Relaxed surfaces of La2Cd2Zn15 (R-3m)

Miller indices refer to the conventional cell with roughly a = 9.2 Å, c = 13.5 Å. A slab's termination, or an adsorbate's site, needn't be the most stable one. Unless it was free, the lattice is the bulk crystal's, which may come from another functional.

A (0001) slab (6 Cd, 6 La and 45 Zn atoms), relaxed in r2SCAN with the first 19 atoms held:
57
Lattice="9.1468 0 0 -4.5734 7.9213 0 0 0 27.7148" pbc="T T F"
La 0 5.281 12.27
Zn 2.691 0 12.381
Zn 6.456 0 12.381
Zn -1.345 2.33 12.381
Zn 1.345 2.33 12.381
Zn -3.228 5.591 12.381
Zn 3.228 5.591 12.381
La 4.573 2.64 12.493
Cd 0 0 13.769
Zn 4.573 0.075 14.453
Zn 2.352 3.923 14.453
Zn 6.795 3.923 14.453
Zn 0 2.64 14.607
Zn -2.287 6.601 14.607
Zn 2.287 6.601 14.607
Zn 2.352 1.358 14.761
Zn 6.795 1.358 14.761
Zn 4.573 5.206 14.761
Cd 0 5.281 15.444
La 0 0 7.807
Zn 3.266 0.34 7.931
Zn 5.881 0.34 7.931
Zn 1.927 2.658 7.931
Zn 7.22 2.658 7.931
Zn 3.235 4.923 7.931
Zn 5.912 4.923 7.931
La 0 5.281 7.987
Cd 4.573 2.64 9.114
Zn 0 2.716 9.948
Zn -2.221 6.563 9.948
Zn 2.221 6.563 9.948
Zn 2.301 1.329 10.188
Zn 6.845 1.329 10.188
Zn 4.573 5.264 10.188
Zn -2.216 4.002 10.358
Zn 2.216 4.002 10.358
Zn 0 7.839 10.358
Cd 0 0 10.97
La 4.573 2.64 16.704
Zn -1.361 2.966 16.794
Zn 1.361 2.966 16.794
Zn -2.685 5.259 16.794
Zn 2.685 5.259 16.794
Zn -1.324 7.617 16.794
Zn 1.324 7.617 16.794
La 0 0 17
Zn 2.277 1.315 18.881
Zn 6.869 1.315 18.881
Zn 4.573 5.292 18.881
Zn 4.573 0.023 19.074
Zn 0 2.576 19.05
Zn 2.307 3.949 19.074
Zn 6.84 3.949 19.074
Zn -2.342 6.633 19.05
Zn 2.342 6.633 19.05
Cd 0 5.281 19.574
Cd 4.573 2.64 19.888

A (0001) slab (6 Cd, 6 La and 45 Zn atoms), relaxed in r2SCAN with the first 23 atoms held:
57
Lattice="9.1468 0 0 -4.5734 7.9213 0 0 0 28.3079" pbc="T T F"
Cd 0 0 11.587
Zn 4.573 0.075 12.27
Zn 2.352 3.923 12.27
Zn 6.795 3.923 12.27
Zn 0 2.64 12.425
Zn -2.287 6.601 12.425
Zn 2.287 6.601 12.425
Zn 2.352 1.358 12.579
Zn 6.795 1.358 12.579
Zn 4.573 5.206 12.579
Cd 0 5.281 13.262
La 4.573 2.64 14.539
Zn -1.345 2.951 14.65
Zn 1.345 2.951 14.65
Zn -2.691 5.281 14.65
Zn 2.691 5.281 14.65
Zn -1.345 7.611 14.65
Zn 1.345 7.611 14.65
La 0 0 14.761
Cd 0 5.281 16.037
Zn 2.221 1.283 16.721
Zn 6.925 1.283 16.721
Zn 4.573 5.356 16.721
Cd 0 0 7.454
Zn 2.332 1.347 8
Zn 6.814 1.347 8
Zn 0 2.695 7.988
Zn 4.573 5.228 8
Zn -2.24 6.574 7.988
Zn 2.24 6.574 7.988
Zn 4.573 0.024 8.203
Zn 2.308 3.948 8.203
Zn 6.839 3.948 8.203
La 0 5.281 10.052
La 4.573 2.64 10.185
Zn 2.673 0.016 10.259
Zn 6.474 0.016 10.259
Zn 1.35 2.307 10.259
Zn 7.797 2.307 10.259
Zn 3.25 5.599 10.259
Zn 5.896 5.599 10.259
Zn -2.278 3.966 16.87
Zn 2.278 3.966 16.87
Zn 0 7.912 16.87
Zn 0 2.557 17.118
Zn -2.359 6.643 17.118
Zn 2.359 6.643 17.118
Cd 4.573 2.64 17.628
La 0 0 19.049
Zn 3.245 0.359 19.147
Zn 5.902 0.359 19.147
Zn 1.933 2.631 19.147
Zn 7.213 2.631 19.147
Zn 3.262 4.932 19.147
Zn 5.885 4.932 19.147
La 0 5.281 19.227
Cd 4.573 2.64 20.426

A (10-11) slab (4 Cd, 4 La and 30 Zn atoms), relaxed in r2SCAN with the first 14 atoms held:
38
Lattice="6.9061 0 0 -0.8489 6.8537 0 0 0 28.8515" pbc="T T F"
Zn 5.633 1.125 11.934
Zn 0.874 2.367 12.959
Zn 3.816 5.696 12.959
La 0.393 5.756 13.013
Zn 3.426 1.28 13.337
Zn 5.208 3.296 13.337
Zn 2.637 3.773 14.219
Cd 6.103 0.71 14.633
Zn 1.755 1.501 15.341
Zn 0.084 3.517 15.341
Zn 4.784 4.927 15.341
Zn 2.578 6.338 15.341
Cd 4.314 2.291 16.049
Zn 0.025 6.081 16.462
Cd -0.774 6.788 7.825
Cd 4.908 1.766 8.26
Zn 2.484 0.866 8.635
Zn 0.653 2.694 8.636
Zn 5.503 4.282 8.635
Zn 3.464 5.875 8.636
Zn 0.949 5.265 9.44
Zn 0.938 0.957 10.664
Zn 5.223 5.806 10.664
La 3.144 3.325 10.808
Zn -0.353 3.418 10.937
Zn 2.622 6.784 10.937
Zn 0.089 1.734 17.378
Zn 4.348 6.553 17.378
La 2.26 4.106 17.601
Zn 2.628 0.609 17.705
Zn 5.776 4.171 17.705
Zn 4.871 1.799 18.931
La -0.508 6.553 19.839
Zn -0.071 3.13 19.866
Zn 2.942 6.539 19.866
Zn 2.534 1.988 20.015
Zn 4.395 4.094 20.015
Zn 1.884 4.439 20.618

A (11-20) slab (6 Cd, 6 La and 45 Zn atoms), relaxed in r2SCAN with the first 19 atoms held:
57
Lattice="6.9061 0 0 1.6978 10.2094 0 0 0 28.0148" pbc="T T F"
Zn 5.124 1.502 12.393
Zn 3.48 8.708 12.393
Zn 0.849 5.105 12.931
Zn 0.424 2.552 13.335
Zn 5.183 4.16 13.269
Zn 3.421 6.049 13.269
Zn 1.273 7.657 13.335
Zn 2.572 0.944 13.4
Zn 6.032 9.265 13.4
Zn 0 0 13.739
Zn 2.631 3.603 14.276
Zn 5.973 6.606 14.276
Zn 1.392 1.535 15.621
La 4.815 1.617 15.621
Cd 6.861 4.044 15.621
Zn 4.302 5.105 15.621
Cd 1.743 6.166 15.621
La 3.788 8.593 15.621
Zn 7.212 8.674 15.621
Zn 2.843 3.439 8.117
Zn 5.761 6.77 8.117
Zn 0 0 8.489
Zn 4.912 1.699 8.6
Zn 3.692 8.511 8.6
Zn 2.465 0.863 8.679
Zn 0.44 2.566 8.71
Zn 8.164 7.643 8.71
Zn 6.139 9.347 8.679
Zn 5.297 4.259 8.804
Zn 3.307 5.951 8.804
Zn 0.849 5.105 8.898
Zn 3.453 0 11.009
Zn 6.407 3.575 11.046
Zn 2.197 6.635 11.046
Cd 0.891 1.059 11.068
La 2.969 3.489 11.108
La 5.635 6.721 11.108
Cd 7.713 9.15 11.068
Zn 2.652 3.608 16.969
Zn 5.952 6.601 16.969
Zn 0 0 17.506
Zn 2.597 0.971 17.855
Zn 0.443 2.525 17.873
Zn 8.161 7.684 17.873
Zn 6.007 9.238 17.855
Zn 5.179 4.142 17.982
Zn 3.425 6.067 17.982
Zn 0.849 5.105 18.328
Zn 5.165 1.479 18.951
Zn 3.439 8.731 18.951
La 2.958 3.534 20.125
La 5.646 6.675 20.125
Zn 3.453 0 20.184
Zn 6.454 3.533 20.154
Zn 2.15 6.676 20.154
Cd 0.901 1.076 20.318
Cd 7.702 9.133 20.318

A (01-12) slab (4 Cd, 4 La and 30 Zn atoms), relaxed in r2SCAN:
38
Lattice="6.9061 0 0 0 9.1468 0 0 0 25.8494" pbc="T T F"
Zn 6.454 7.025 8.084
La 4.034 9.115 8.814
Cd 0.097 4.464 8.91
Zn 0.591 9.142 8.892
Zn 4.341 3.236 9.037
Zn 4.337 5.897 8.956
Zn 1.799 2.167 9.439
Zn 1.77 6.877 9.363
Zn 6.19 1.892 10.128
Zn 2.588 4.557 10.329
Zn 5.998 7.363 10.586
Zn 3.497 2.217 11.375
Cd 5.267 4.61 11.389
Zn 3.454 6.906 11.373
Zn 0.949 3.242 11.785
Zn 0.927 5.937 11.821
La 1.249 0.01 12.033
Zn 4.602 9.132 11.968
Zn 5.693 2.252 12.763
Zn 5.573 6.825 13.086
La 3.11 4.584 13.817
Zn 6.664 4.558 13.881
Zn 3.433 1.363 14.028
Zn 3.41 7.816 14.064
Cd 5.998 0.037 14.46
Zn 0.905 2.333 14.477
Zn 0.862 6.791 14.474
Zn 5.267 2.79 15.263
Zn 1.771 9.13 15.52
Zn 5.075 6.465 15.721
Zn 2.561 6.741 16.41
Zn 2.589 2.303 16.486
Zn 0.018 7.81 16.812
Zn 0.023 1.324 16.894
Cd 4.262 9.038 16.939
La 0.325 4.542 17.035
Zn 3.768 4.568 16.957
Zn 4.811 2.452 17.765
